Relaxed structures from a DFT study of an O vacancy near the interface of amorphous HfO2 on amorphous InGaZnO4

They can include metastable forms and reference structures, such as a clean host or a free molecule. Learned potentials proposed many of the starting structures, and made any amorphous part.

A periodic cell (Ga20Hf40In20O159Zn20, charge +2), relaxed in HSE06:
259
Lattice="11 0 0 0 11 0 0 0 26.3517" pbc="T T T"
O 7.862 1.064 0.02
O 6.012 8.503 0.158
In 1.663 9.387 0.271
O 4.373 5.774 0.436
O 5.039 0.224 0.474
Ga 0.892 4.403 0.733
O 3.385 8.358 0.682
In 9.504 2.209 0.786
O 10.393 5.681 0.893
Zn 5.165 2.125 1
O 0.132 8.054 1.208
O 7.746 9.809 1.487
O 7.152 5.535 1.739
Zn 6.942 7.636 1.671
In 4.753 9.687 1.787
Zn 7.277 0.693 1.887
In 1.925 1.086 1.917
In 9.739 9.611 1.946
O 1.81 5.476 2.029
O 0.816 10.336 2.01
O 0.875 2.956 2.077
In 3.622 6.69 2.13
Ga 8.992 5.61 2.168
O 3.639 2.227 2.292
O 6.596 2.586 2.275
O 8.713 7.489 2.483
O 9.277 1.003 2.602
O 9.234 3.781 2.62
Ga 0.652 6.893 2.572
O 5.25 7.887 2.825
Zn 2.892 3.897 2.851
Zn 6.111 4.339 2.959
O 5.905 0.039 3.137
O 3.262 10.544 3.067
O 2.041 7.882 3.239
O 4.398 5.042 3.503
Zn 8.071 2.546 3.67
O 10.441 6.024 3.694
Zn 4.374 1.09 3.787
In 0.011 3.986 3.763
Ga 1.732 9.672 3.774
O 10.233 9.412 4.047
O 1.236 0.694 4.216
In 10.178 0.507 4.554
In 8.967 7.705 4.604
Ga 6.846 10.623 4.619
O 1.924 3.938 4.667
In 5.624 7.522 4.811
O 7.215 8.901 4.838
O 6.839 3.487 4.897
O 7.313 6.3 5.033
O 8.128 0.881 5.113
O 4.021 2.435 5.348
O 10.42 2.732 5.302
O 3.72 6.764 5.46
In 1.984 2.02 5.556
In 3.747 4.687 5.604
O 1.798 9.308 5.672
O 5.461 0.188 5.759
Zn 5.825 2.17 6.055
Ga 7.212 4.82 6.086
Ga 2.969 8.126 6.44
O 9.894 7.529 6.471
Zn 0.003 9.156 6.642
O 10.227 0.015 6.675
O 4.907 8.535 6.712
Ga 8.449 0.785 7.033
O 5.571 4.961 6.979
Ga 10.61 3.261 7.062
Ga 5.746 10.134 7.19
O 8.556 4.691 7.346
O 1.176 2.104 7.459
O 7.641 10.159 7.497
O 6.951 1.934 7.572
O 3.082 4.5 7.643
O 0.174 4.936 7.554
Ga 9.727 6.139 7.622
Zn 5.523 6.951 7.731
O 9.543 2.103 8.049
O 2.195 7.755 8.057
Zn 1.787 5.829 8.366
O 0.179 9.439 8.64
In 0.124 0.631 8.74
Zn 2.378 2.991 8.708
Ga 4.811 4.358 8.724
O 7.188 7.21 8.657
O 5.444 10.3 8.95
In 7.961 3.194 8.984
O 4.268 2.6 9.134
O 4.634 6.176 9.264
In 7.318 9.154 9.311
Zn 5.605 1.188 9.411
O 10.016 6.678 9.398
Ga 1.965 9.172 9.52
O 1.889 0.03 9.912
O 6.375 4.319 9.886
Ga 10.429 8.411 9.988
O 3.567 8.629 10.239
O 7.258 1.657 10.321
O 2.151 5.648 10.307
O 1.569 2.776 10.465
In 6.471 6.431 10.543
O 10.227 0.895 10.588
Ga 3.476 6.84 10.603
O 8.943 9.246 10.65
O 8.984 3.847 10.695
Ga 9.638 5.566 10.852
O 0.996 8.255 10.925
O 6.312 8.646 11.062
O 4.86 0.548 11.205
In 3.219 1.69 11.202
Ga 4.777 9.716 11.166
In 8.457 0.423 11.477
Ga 1.742 4.295 11.561
O 8.235 6.42 11.646
Zn 6.815 3.105 11.698
Zn 0.697 0.285 11.751
O 10.995 4.977 11.902
O 4.755 6.498 11.925
O 3.544 3.722 11.954
In 9.804 3.076 12.513
In 8.644 8.409 12.729
O 10.887 9.764 12.701
Ga 4.519 4.935 12.844
O 7.955 1.995 12.932
Ga 0.925 8.231 12.918
O 4.239 9.302 12.87
O 2.378 0.793 12.97
O 6.242 4.312 13.123
O 7.987 10.393 13.179
O 10.784 1.486 13.282
O 1.975 6.656 13.318
O 10.36 7.259 13.294
O 1.327 3.788 13.483
Zn 5.549 8.124 13.498
Zn 7.747 5.668 13.674
O 7.244 7.506 13.874
O 9.412 4.503 13.982
Hf 0.267 5.561 14.072
Zn 3.203 10.253 14.104
Zn 10.278 10.708 14.174
Hf 1.522 2.02 14.411
O 4.234 5.38 14.626
Hf 7.467 0.898 14.728
O 1.791 8.781 14.663
O 5.724 2.189 15.155
Hf 2.97 7.071 15.163
O 4.718 8.064 15.331
Hf 5.641 4.166 15.438
O 0.716 0.253 15.537
O 7.326 5.119 15.625
O 8.989 10.868 15.578
O 8.556 2.336 15.745
O 2.987 2.53 15.762
O 1.673 5.577 15.752
O 10.24 5.957 15.847
O 6.091 10.758 15.763
O 0.264 2.758 15.859
O 3.334 10.679 15.973
Hf 9.149 4.272 16.177
Hf 4.555 1.157 16.543
Hf 10.12 1.191 16.662
Hf 1.317 9.649 16.709
Hf 5.826 8.953 16.763
O 7.521 8.015 16.947
O 2.392 7.784 17.053
O 10.801 8.207 17.126
Hf 1.79 3.301 17.387
O 5.389 4.295 17.367
Hf 0.601 6.344 17.383
O 10.865 4.263 17.606
O 10.484 10.56 17.865
O 8.3 4.631 17.96
O 5.094 7.382 17.957
O 5.87 1.456 18.052
Hf 9.05 8.746 18.137
O 3.471 2.246 18.228
Hf 6.745 6.087 18.209
O 9.336 1.962 18.346
O 2.287 10.202 18.317
O 1.03 1.868 18.48
O 2.089 5.1 18.491
O 5.087 9.92 18.47
O 7.966 10.375 18.617
Hf 3.558 8.47 19.009
Hf 5.2 3.183 19.154
O 8.127 7.178 19.214
Hf 9.826 3.79 19.304
O 10.604 6.074 19.289
Hf 2.54 0.807 19.642
Hf 6.308 0.235 19.742
Hf 9.648 0.403 19.668
O 5.847 5.266 19.747
O 1.689 7.739 19.66
O 9.99 8.864 19.989
O 6.823 2.487 20.175
O 4.537 1.258 20.348
Hf 1.397 5.734 20.324
O 0.515 0.151 20.589
O 8.647 4.783 20.558
O 2.984 9.906 20.599
O 0.451 3.992 20.68
O 4.267 7.592 20.672
O 9.69 2.202 20.786
O 4.147 3.818 20.783
Hf 9.28 6.712 20.897
O 8.094 0.173 20.952
Hf 0.816 9.093 21.007
O 2.256 1.975 21.336
O 5.98 9.907 21.435
Hf 4.675 5.705 21.594
Hf 7.518 3.542 21.726
O 0.192 7.003 21.721
Hf 0.383 2.233 21.868
O 7.916 7.821 21.871
O 2.549 5.904 21.959
Hf 4.182 9.223 22.241
Hf 4.099 2.316 22.294
O 6.513 5.199 22.312
Hf 7.887 9.771 22.391
O 2.076 8.674 22.594
O 10.071 9.548 22.569
O 4.029 0.23 22.827
O 6.128 2.418 22.868
O 8.977 5.662 22.873
O 5.081 7.387 23.099
O 4.141 4.282 23.206
O 8.644 2.94 23.3
Hf 1.556 6.938 23.409
O 0.612 0.833 23.462
O 0.368 3.399 23.524
Hf 7.263 6.717 23.55
O 8.494 0.089 24.013
O 7.214 8.746 24.118
O 3.219 2.113 24.288
Hf 9.682 4.452 24.349
Hf 10.399 10.422 24.342
O 3.955 9.285 24.495
O 6.101 0.313 24.598
Hf 7.229 2.039 24.581
O 0.123 6.039 24.598
O 2.985 6.361 24.692
Hf 4.1 0.254 24.861
O 5.912 5.88 24.916
O 0.639 8.662 24.923
Hf 1.193 2.096 25
Hf 3.997 4.41 25.156
O 8.527 6.361 25.265
Hf 4.6 7.47 25.291
O 5.562 3.122 25.709
O 8.257 3.608 25.677
Hf 7.33 10.013 25.741
Hf 10.186 7.308 25.848
O 9.316 9.239 25.833
O 10.773 0.841 25.925
O 10.776 3.4 25.961
O 2.279 3.729 26.035
O 2.341 0.413 26.158
Zn 6.863 4.861 26.284

A periodic cell (Ga20Hf40In20O159Zn20, charge +1, net moment 1 μB), relaxed in HSE06:
259
Lattice="11 0 0 0 11 0 0 0 26.3517" pbc="T T T"
O 7.91 1.081 0.059
O 6.042 8.425 0.138
In 1.721 9.33 0.241
O 4.391 5.696 0.414
O 5.213 0.115 0.463
Ga 0.845 4.357 0.704
O 3.411 8.262 0.677
O 10.348 5.591 0.83
In 9.589 2.112 0.895
Zn 5.228 2.051 0.997
O 0.184 7.946 1.2
O 7.685 9.787 1.522
Zn 6.941 7.468 1.594
O 7.151 5.405 1.73
In 4.85 9.577 1.77
In 1.893 1.043 1.863
In 9.711 9.515 1.906
O 0.779 10.269 1.893
Zn 7.28 0.614 2.022
O 0.768 2.848 1.974
O 1.804 5.407 1.986
Ga 8.997 5.502 2.148
In 3.639 6.566 2.134
O 3.633 2.181 2.185
O 6.593 2.42 2.378
O 8.703 7.401 2.408
O 9.23 3.677 2.606
Ga 0.67 6.81 2.583
O 9.271 0.893 2.68
O 5.284 7.762 2.784
O 3.253 10.495 2.784
Zn 2.905 3.798 2.881
Zn 6.158 4.197 2.984
O 2.04 7.806 3.282
O 5.859 10.877 3.357
O 4.448 4.884 3.493
Ga 1.761 9.651 3.581
Zn 4.281 1.01 3.674
O 10.427 5.924 3.654
Zn 8.181 2.442 3.813
In 0.056 3.837 3.759
O 10.242 9.26 3.964
O 1.256 0.584 4.098
In 10.232 0.326 4.601
O 1.924 3.979 4.568
In 9.035 7.564 4.563
In 5.72 7.31 4.737
Ga 6.868 10.423 4.783
O 7.376 6.058 4.899
O 7.258 8.695 4.946
O 6.8 3.273 4.983
O 8.226 0.645 5.239
O 10.216 2.61 5.174
O 3.824 6.632 5.271
O 3.786 1.863 5.389
O 2.353 9.539 5.425
In 3.56 4.585 5.629
In 2.084 0.642 6.041
Zn 5.551 2.107 6.045
Ga 7.115 4.693 6.095
Ga 2.974 7.974 6.143
O 5.978 0.088 6.261
O 9.841 7.452 6.494
O 0.053 10.686 6.508
O 4.739 8.462 6.738
Ga 10.702 3.035 6.897
O 5.458 4.934 6.941
Zn 0.271 8.754 6.881
Ga 7.854 0.91 7.081
O 1.726 7.44 7.327
Ga 4.759 10.211 7.331
O 8.352 4.774 7.446
O 1.101 1.901 7.514
O 0.058 4.739 7.484
Ga 9.703 6.026 7.594
O 6.625 2.184 7.672
O 3.012 4.356 7.668
Zn 5.5 6.932 7.684
O 9.328 2.086 7.761
O 8.502 10.544 8.106
Zn 1.675 5.705 8.225
In 10.507 0.384 8.474
O 7.142 7.269 8.613
Ga 4.713 4.346 8.745
Zn 2.23 2.816 8.79
O 0.415 9.438 8.869
O 5.592 10.354 8.928
In 7.966 3.294 8.972
O 4.554 6.196 9.201
In 7.398 9.205 9.203
O 4.154 2.627 9.302
Zn 5.587 1.278 9.415
O 10.083 6.646 9.361
O 6.318 4.392 9.911
O 3.571 8.695 10.003
Ga 1.946 9.517 10.024
Ga 10.533 8.323 10.077
O 2.065 5.698 10.197
O 7.24 1.796 10.304
O 2.091 0.251 10.36
O 10.113 0.918 10.421
In 6.42 6.506 10.496
Ga 3.383 6.904 10.494
O 1.514 2.819 10.623
O 9.033 3.883 10.668
O 9.018 9.131 10.677
Ga 9.611 5.611 10.834
O 6.343 8.707 10.992
O 1.1 8.201 11.069
Ga 4.814 9.776 11.078
O 4.961 0.597 11.225
In 3.318 1.81 11.348
In 8.392 0.503 11.412
Zn 0.63 0.646 11.611
Ga 1.696 4.402 11.556
O 8.185 6.422 11.631
Zn 6.777 3.214 11.677
O 10.968 5.133 11.943
O 4.669 6.622 11.85
O 3.507 3.897 11.967
In 9.771 3.202 12.547
O 0.121 9.997 12.638
In 8.541 8.446 12.671
O 4.11 9.341 12.742
Ga 4.495 5.093 12.845
O 7.953 2.083 12.906
Ga 0.932 8.387 13.019
O 6.199 4.405 13.123
O 7.954 10.461 13.102
O 2.651 1.061 13.219
O 10.854 1.628 13.2
O 1.946 6.776 13.403
O 10.325 7.457 13.359
Zn 5.438 8.193 13.43
O 1.297 3.947 13.539
Zn 7.702 5.743 13.69
O 7.133 7.567 13.824
O 9.381 4.616 14.006
Hf 0.243 5.704 14.102
Zn 3.254 10.369 14.105
Zn 10.347 10.815 14.091
Hf 1.537 2.178 14.444
O 4.241 5.507 14.64
Hf 7.451 0.963 14.679
O 1.8 8.895 14.739
O 5.706 2.262 15.128
Hf 2.962 7.164 15.214
O 4.694 8.204 15.298
Hf 5.623 4.238 15.428
O 0.727 0.364 15.54
O 9.014 10.934 15.457
O 7.311 5.183 15.647
O 8.518 2.391 15.718
O 2.971 2.665 15.834
O 1.656 5.677 15.791
O 6.111 10.833 15.755
O 0.201 2.838 15.906
O 10.219 6.031 15.89
O 3.369 10.755 16.012
Hf 9.163 4.32 16.192
Hf 4.553 1.253 16.547
Hf 10.081 1.234 16.615
Hf 1.315 9.748 16.721
Hf 5.824 9.028 16.756
O 7.517 8.077 16.937
O 2.399 7.869 17.104
O 10.806 8.278 17.138
O 5.379 4.315 17.359
Hf 0.601 6.422 17.419
Hf 1.781 3.368 17.458
O 10.876 4.347 17.64
O 10.494 10.629 17.831
O 5.088 7.422 17.914
O 8.297 4.667 17.959
O 5.871 1.489 18.062
Hf 9.048 8.784 18.142
Hf 6.74 6.134 18.186
O 9.338 2.01 18.318
O 3.479 2.287 18.262
O 2.293 10.274 18.338
O 2.1 5.165 18.527
O 5.112 9.94 18.501
O 1.037 1.966 18.592
O 7.979 10.428 18.594
Hf 3.551 8.518 19.01
Hf 5.222 3.223 19.162
O 8.121 7.22 19.21
Hf 9.83 3.812 19.305
O 10.595 6.144 19.309
Hf 9.667 0.439 19.653
Hf 2.557 0.855 19.675
O 5.836 5.315 19.722
O 1.678 7.79 19.682
Hf 6.32 0.262 19.753
O 9.992 8.952 19.98
O 6.841 2.528 20.188
O 4.559 1.285 20.373
Hf 1.386 5.785 20.352
O 8.636 4.807 20.537
O 0.522 0.188 20.605
O 2.993 9.939 20.615
O 0.437 4.044 20.702
O 4.269 7.621 20.662
O 9.704 2.227 20.76
O 4.167 3.841 20.788
O 8.114 0.19 20.947
Hf 9.267 6.717 20.903
Hf 0.805 9.137 21.035
O 2.272 2.01 21.377
O 5.994 9.932 21.448
Hf 4.68 5.733 21.589
Hf 7.544 3.571 21.748
O 0.175 7.034 21.739
Hf 0.385 2.26 21.871
O 7.928 7.845 21.879
O 2.553 5.938 21.968
Hf 4.189 9.236 22.245
Hf 4.13 2.344 22.307
O 6.514 5.227 22.293
Hf 7.902 9.793 22.404
O 2.084 8.694 22.607
O 10.086 9.558 22.584
O 4.038 0.242 22.844
O 6.167 2.45 22.89
O 8.956 5.638 22.859
O 5.083 7.4 23.092
O 4.149 4.296 23.197
O 8.725 2.899 23.256
Hf 1.547 6.957 23.428
O 0.6 0.834 23.455
O 0.41 3.409 23.524
Hf 7.267 6.735 23.563
O 8.527 0.112 24.036
O 7.243 8.777 24.128
O 3.261 2.139 24.305
Hf 9.683 4.441 24.349
Hf 10.412 10.419 24.375
O 3.984 9.284 24.51
O 6.14 0.326 24.573
Hf 7.32 2.019 24.571
O 0.115 6.03 24.59
O 2.968 6.345 24.694
Hf 4.144 0.256 24.862
O 5.913 5.875 24.893
O 0.637 8.637 24.916
Hf 1.2 2.079 24.988
Hf 3.973 4.35 25.151
O 8.521 6.405 25.245
Hf 4.591 7.432 25.285
O 8.197 3.66 25.569
O 5.546 3.091 25.736
Hf 7.301 10.036 25.782
O 10.839 0.793 25.943
O 10.719 3.325 25.924
Hf 10.187 7.284 25.861
O 9.328 9.251 25.907
O 2.231 3.717 26.001
O 2.402 0.375 26.122
Zn 6.777 4.796 26.273

A periodic cell (Ga20Hf40In20O159Zn20), relaxed in HSE06:
259
Lattice="11 0 0 0 11 0 0 0 26.3517" pbc="T T T"
O 7.949 1.126 0.056
O 6.061 8.447 0.138
In 1.714 9.348 0.264
O 4.391 5.743 0.375
O 5.212 0.136 0.473
Ga 0.83 4.341 0.688
O 3.436 8.314 0.656
O 10.341 5.601 0.796
In 9.665 2.07 0.941
Zn 5.241 2.079 1.001
O 0.171 7.969 1.199
O 7.702 9.836 1.511
Zn 6.927 7.481 1.609
O 7.17 5.427 1.715
In 4.845 9.624 1.808
In 1.931 1.03 1.948
O 0.73 2.791 1.947
O 1.796 5.391 1.926
In 9.703 9.508 1.938
Zn 7.3 0.655 2.036
O 0.804 10.274 1.955
Ga 9.011 5.525 2.138
In 3.658 6.584 2.111
O 3.627 2.213 2.167
O 6.592 2.441 2.392
O 8.695 7.431 2.403
O 9.249 3.691 2.586
Ga 0.689 6.793 2.551
O 9.302 0.894 2.715
O 5.287 7.808 2.799
Zn 2.95 3.852 2.881
O 3.283 10.504 2.913
Zn 6.199 4.224 3.014
O 2.1 7.778 3.172
O 4.483 4.97 3.37
O 5.871 10.93 3.353
O 10.42 5.942 3.617
Ga 1.758 9.605 3.622
Zn 4.346 1.143 3.706
In 0.06 3.846 3.746
Zn 8.251 2.455 3.84
O 10.213 9.272 3.977
O 1.343 0.526 4.258
O 1.902 4.111 4.504
In 10.276 0.333 4.648
In 9.005 7.588 4.572
In 5.671 7.35 4.767
Ga 6.852 10.457 4.797
O 7.356 6.123 4.926
O 7.235 8.728 4.949
O 6.929 3.364 4.962
O 3.98 2.303 5.25
O 10.239 2.606 5.168
O 8.238 0.652 5.252
O 3.862 6.484 5.387
O 1.961 9.172 5.459
In 3.584 4.403 5.65
Zn 5.674 2.194 6.016
Ga 7.138 4.761 6.128
O 5.933 0.149 6.234
Ga 2.922 7.805 6.196
In 2.124 0.364 6.269
O 9.882 7.419 6.469
O 10.992 10.678 6.558
O 4.651 8.518 6.653
Zn 0.327 8.713 6.811
Ga 10.725 2.992 6.906
O 5.489 4.89 6.993
Ga 7.838 0.913 7.081
Ga 4.527 10.349 7.203
O 0.08 4.696 7.499
O 8.373 4.8 7.478
O 1.755 7.364 7.499
O 1.067 1.856 7.584
Ga 9.761 6.007 7.585
O 6.63 2.196 7.69
O 3.022 4.274 7.71
Zn 5.378 6.966 7.656
O 9.311 2.085 7.755
O 8.443 10.563 8.143
Zn 1.699 5.61 8.282
In 10.468 0.377 8.494
O 7.046 7.297 8.561
Ga 4.724 4.31 8.748
Zn 2.242 2.741 8.824
O 5.433 10.356 8.812
O 0.387 9.435 8.862
In 7.966 3.292 8.969
In 7.249 9.239 9.134
O 4.528 6.168 9.198
Zn 5.578 1.227 9.392
O 4.165 2.598 9.366
O 10.05 6.636 9.36
O 6.317 4.385 9.934
Ga 10.464 8.334 10.042
O 3.523 8.646 10.033
Ga 1.9 9.471 10.019
O 7.225 1.776 10.292
O 2.064 5.635 10.261
O 2.126 0.19 10.409
O 10.097 0.925 10.442
In 6.412 6.509 10.451
Ga 3.37 6.858 10.504
O 8.947 9.144 10.649
O 1.52 2.754 10.682
O 9.013 3.875 10.677
Ga 9.608 5.6 10.836
O 6.29 8.71 10.955
O 1.019 8.171 11.056
Ga 4.744 9.746 11.078
O 4.992 0.547 11.242
In 8.359 0.459 11.383
In 3.357 1.772 11.37
Zn 0.64 0.672 11.595
Ga 1.7 4.346 11.602
O 8.171 6.422 11.613
Zn 6.774 3.207 11.659
O 4.678 6.598 11.85
O 3.522 3.849 12.013
O 10.95 5.095 11.955
In 9.748 3.18 12.544
In 8.522 8.437 12.645
O 0.128 10.007 12.631
Ga 4.511 5.073 12.843
O 4.072 9.303 12.754
O 7.939 2.063 12.897
Ga 0.908 8.382 12.997
O 6.212 4.387 13.14
O 7.95 10.448 13.103
O 10.863 1.634 13.213
O 2.679 1.055 13.251
O 1.927 6.78 13.397
O 10.303 7.452 13.358
Zn 5.421 8.164 13.413
O 1.308 3.952 13.559
Zn 7.698 5.737 13.679
O 7.122 7.559 13.811
O 9.369 4.604 14.008
Hf 0.229 5.703 14.094
Zn 3.242 10.351 14.114
Zn 10.341 10.815 14.076
Hf 1.542 2.171 14.447
O 4.241 5.505 14.636
Hf 7.447 0.957 14.666
O 1.783 8.89 14.742
O 5.704 2.259 15.132
Hf 2.951 7.164 15.201
O 4.689 8.197 15.294
Hf 5.623 4.237 15.424
O 9.012 10.932 15.447
O 0.729 0.362 15.538
O 8.517 2.389 15.706
O 7.307 5.191 15.657
O 6.107 10.83 15.749
O 2.974 2.66 15.843
O 1.652 5.68 15.785
O 0.207 2.833 15.915
O 10.213 6.029 15.887
O 3.371 10.744 16.021
Hf 9.158 4.317 16.188
Hf 4.553 1.248 16.549
Hf 10.078 1.231 16.603
Hf 5.819 9.026 16.745
Hf 1.316 9.748 16.719
O 7.516 8.08 16.928
O 2.399 7.868 17.101
O 10.803 8.277 17.134
O 5.378 4.317 17.358
Hf 0.6 6.423 17.412
Hf 1.783 3.368 17.46
O 10.879 4.351 17.637
O 10.498 10.63 17.821
O 5.09 7.425 17.911
O 8.297 4.66 17.957
O 5.877 1.495 18.059
Hf 9.046 8.785 18.135
Hf 6.741 6.132 18.172
O 9.34 2.007 18.307
O 3.482 2.286 18.265
O 2.288 10.279 18.34
O 2.102 5.168 18.524
O 5.115 9.946 18.491
O 1.039 1.979 18.609
O 7.982 10.432 18.585
Hf 3.555 8.525 19.006
Hf 5.227 3.228 19.164
O 8.125 7.22 19.2
Hf 9.837 3.805 19.298
O 10.6 6.154 19.302
Hf 9.68 0.437 19.646
Hf 6.33 0.268 19.747
Hf 2.564 0.859 19.679
O 5.839 5.32 19.713
O 1.683 7.798 19.679
O 9.994 8.97 19.969
O 6.851 2.539 20.187
Hf 1.389 5.792 20.348
O 4.57 1.293 20.372
O 8.641 4.805 20.521
O 0.534 0.187 20.602
O 3.008 9.948 20.61
O 9.725 2.223 20.744
O 0.436 4.056 20.706
O 4.274 7.625 20.651
O 4.173 3.847 20.787
O 8.123 0.197 20.938
Hf 9.271 6.713 20.895
Hf 0.807 9.142 21.03
O 2.279 2.015 21.381
O 6.005 9.939 21.436
Hf 4.684 5.744 21.585
Hf 7.553 3.584 21.749
O 0.176 7.043 21.729
Hf 0.391 2.268 21.877
O 7.943 7.855 21.87
O 2.556 5.948 21.961
Hf 4.201 9.251 22.244
Hf 4.141 2.349 22.312
O 6.518 5.239 22.283
Hf 7.914 9.802 22.398
O 2.089 8.709 22.598
O 10.094 9.563 22.576
O 4.063 0.256 22.843
O 8.956 5.631 22.836
O 6.182 2.467 22.89
O 5.091 7.413 23.073
O 8.764 2.885 23.225
O 4.152 4.304 23.196
Hf 1.554 6.973 23.424
O 0.606 0.839 23.455
O 0.433 3.414 23.524
Hf 7.27 6.751 23.555
O 8.535 0.123 24.027
O 7.232 8.8 24.114
O 3.262 2.133 24.302
Hf 9.694 4.451 24.329
Hf 10.418 10.419 24.374
O 4.003 9.302 24.486
O 6.149 0.357 24.592
Hf 7.354 2.034 24.563
O 0.12 6.043 24.57
O 2.978 6.373 24.676
Hf 4.154 0.267 24.874
O 5.924 5.905 24.881
O 0.65 8.65 24.917
Hf 1.213 2.07 24.996
Hf 3.967 4.377 25.15
O 8.531 6.451 25.211
Hf 4.607 7.461 25.283
O 8.16 3.727 25.481
O 5.532 3.126 25.746
Hf 10.193 7.299 25.847
Hf 7.311 10.054 25.786
O 10.865 0.762 25.945
O 10.697 3.308 25.911
O 9.328 9.26 25.887
O 2.22 3.729 25.974
O 2.421 0.379 26.148
Zn 6.759 4.814 26.274
